Relaxed structures from a DFT study of gaseous CuCp(py); name: (cyclopentadienyl)(pyridine)copper

They can include metastable forms and fragments. An ion may have rearranged or come apart. Learned potentials proposed many of the starting structures.

The neutral form of CuCp(py) (10 C, 1 Cu, 10 H and 1 N atoms, singlet), relaxed in ωB97X-D3(BJ):
22
pbc="F F F"
Cu 0.34 0.311 0.782
C 1.906 1.545 1.778
C 0.64 2.156 2.013
C -0.162 1.24 2.754
C 0.608 0.061 2.977
C 1.888 0.249 2.375
H 2.752 2.001 1.262
H 0.349 3.163 1.709
H -1.176 1.42 3.114
H 0.288 -0.817 3.54
H 2.719 -0.456 2.401
C -1.226 0.3 -1.61
C -1.749 -0.171 -2.81
C -1.351 -1.425 -3.271
C -0.442 -2.158 -2.51
C 0.031 -1.612 -1.321
N -0.351 -0.405 -0.876
H -1.508 1.275 -1.209
H -2.458 0.443 -3.369
H -1.743 -1.825 -4.21
H -0.098 -3.145 -2.827
H 0.744 -2.149 -0.692

The cation of CuCp(py) (10 C, 1 Cu, 10 H and 1 N atoms, charge +1, doublet), relaxed in ωB97X-D3(BJ):
22
pbc="F F F"
Cu 0.705 0.196 0.695
C 1.536 1.975 1.813
C 0.177 1.94 2.082
C -0.125 0.65 2.725
C 1.074 -0.077 2.852
C 2.105 0.71 2.258
H 2.092 2.792 1.354
H -0.553 2.724 1.876
H -1.112 0.335 3.068
H 1.196 -1.054 3.32
H 3.16 0.435 2.193
C -0.499 0.407 -1.891
C -1.134 -0.011 -3.053
C -1.476 -1.357 -3.184
C -1.169 -2.237 -2.146
C -0.532 -1.741 -1.016
N -0.202 -0.443 -0.89
H -0.216 1.451 -1.744
H -1.356 0.714 -3.839
H -1.976 -1.717 -4.087
H -1.418 -3.298 -2.206
H -0.276 -2.394 -0.179

The anion of CuCp(py) (10 C, 1 Cu, 10 H and 1 N atoms, charge -1, doublet), relaxed in ωB97X-D3(BJ):
22
pbc="F F F"
Cu 0.746 0.114 0.565
C 1.934 1.449 1.787
C 0.827 2.297 2.073
C -0.072 1.586 2.9
C 0.454 0.296 3.138
C 1.704 0.195 2.456
H 2.849 1.738 1.265
H 0.693 3.315 1.699
H -1.04 1.954 3.252
H -0.009 -0.491 3.737
H 2.421 -0.625 2.545
C -0.147 0.157 -2.185
C -0.779 -0.283 -3.321
C -1.531 -1.499 -3.317
C -1.569 -2.19 -2.065
C -0.914 -1.692 -0.967
N -0.178 -0.515 -0.971
H 0.425 1.089 -2.19
H -0.696 0.322 -4.231
H -2.045 -1.871 -4.205
H -2.125 -3.128 -1.959
H -0.947 -2.219 -0.009
